Relaxed surfaces of MoAlGa (P3212)

Miller indices refer to the conventional cell with roughly a = 4.7 Å, c = 6.6 Å. A slab's termination, or an adsorbate's site, needn't be the most stable one. Unless it was free, the lattice is the bulk crystal's, which may come from another functional.

A (0001) slab with C added as an adsorbate (Al18CGa18Mo18), relaxed in RPBE with the first 36 atoms held:
55
Lattice="0 8.4957 0 -7.3575 4.2479 0 0 0 25.8646" pbc="T T F"
Ga -6.373 4.404 5.864
Ga -1.468 4.404 5.864
Ga -3.921 8.652 5.864
Al -3.774 2.89 5.964
Al -6.226 7.138 5.964
Al -1.321 7.138 5.964
Mo -1.454 1.421 6.265
Mo -3.906 5.669 6.265
Mo -6.359 9.916 6.265
Mo -4.76 4.266 8.14
Mo -7.213 8.514 8.14
Mo -2.308 8.514 8.14
Ga -2.355 2.836 8.314
Al -7.161 5.65 8.323
Al -2.256 5.65 8.323
Ga -4.807 7.084 8.314
Al -4.709 9.898 8.323
Ga -7.26 11.332 8.314
Ga -1.05 0.606 10.554
Mo -3.462 1.999 10.554
Al -5.921 3.418 10.554
Al -1.016 3.418 10.554
Ga -3.503 4.854 10.554
Mo -5.915 6.247 10.554
Mo -1.01 6.247 10.554
Al -3.468 7.666 10.554
Ga -5.955 9.102 10.554
Mo -1.443 1.999 12.811
Al -3.889 3.418 12.811
Ga -6.307 4.854 12.811
Ga -1.402 4.854 12.811
Mo -3.895 6.247 12.811
Al -6.342 7.666 12.811
Al -1.437 7.666 12.811
Ga -3.855 9.102 12.811
Mo -6.348 10.495 12.811
Al -2.66 5.7 15.023
Ga -5.033 7.094 15.048
Ga -0.097 7.135 15.012
Al -0.155 1.44 15.072
Ga -2.545 2.768 15.062
Mo -2.557 8.487 15.08
Al -5.039 9.847 15.065
Mo -0.14 4.33 15.175
Mo -5.01 4.236 15.331
Mo -1.056 5.795 17.017
Mo -3.87 2.249 17.23
Mo -5.938 5.804 17.197
Al -3.727 7.606 17.308
Ga -1.302 9.024 17.41
Al -1.184 3.119 17.46
C -4.884 4.005 17.532
Ga -6.004 8.929 17.576
Al -6.594 11.61 17.744
Ga -3.249 5.027 17.977

A (0001) slab with C added as an adsorbate (Al18CGa18Mo18), relaxed in RPBE with the first 36 atoms held:
55
Lattice="0 8.4957 0 -7.3575 4.2479 0 0 0 25.8646" pbc="T T F"
Ga -6.373 4.404 5.864
Ga -1.468 4.404 5.864
Ga -3.921 8.652 5.864
Al -3.774 2.89 5.964
Al -6.226 7.138 5.964
Al -1.321 7.138 5.964
Mo -1.454 1.421 6.265
Mo -3.906 5.669 6.265
Mo -6.359 9.916 6.265
Mo -4.76 4.266 8.14
Mo -7.213 8.514 8.14
Mo -2.308 8.514 8.14
Ga -2.355 2.836 8.314
Al -7.161 5.65 8.323
Al -2.256 5.65 8.323
Ga -4.807 7.084 8.314
Al -4.709 9.898 8.323
Ga -7.26 11.332 8.314
Ga -1.05 0.606 10.554
Mo -3.462 1.999 10.554
Al -5.921 3.418 10.554
Al -1.016 3.418 10.554
Ga -3.503 4.854 10.554
Mo -5.915 6.247 10.554
Mo -1.01 6.247 10.554
Al -3.468 7.666 10.554
Ga -5.955 9.102 10.554
Mo -1.443 1.999 12.811
Al -3.889 3.418 12.811
Ga -6.307 4.854 12.811
Ga -1.402 4.854 12.811
Mo -3.895 6.247 12.811
Al -6.342 7.666 12.811
Al -1.437 7.666 12.811
Ga -3.855 9.102 12.811
Mo -6.348 10.495 12.811
Al -5.044 9.968 15.037
Al -0.026 1.527 15.06
Ga -2.496 2.973 15.051
Mo -5 4.284 15.143
Mo -0.155 4.377 15.129
Ga -5 7.211 15.102
Ga -0.084 7.17 15.057
Mo -2.484 8.639 15.099
Al -2.691 5.72 15.185
Mo -3.307 9.976 17.044
Mo -5.114 5.5 17.242
Mo -0.978 5.691 17.185
Al -0.734 2.866 17.389
Al -5.847 11.347 17.418
C -3.032 5.664 17.48
Ga -5.816 8.609 17.508
Ga -0.721 8.649 17.487
Al -3.316 7.574 17.649
Ga -3.102 3.786 18.154
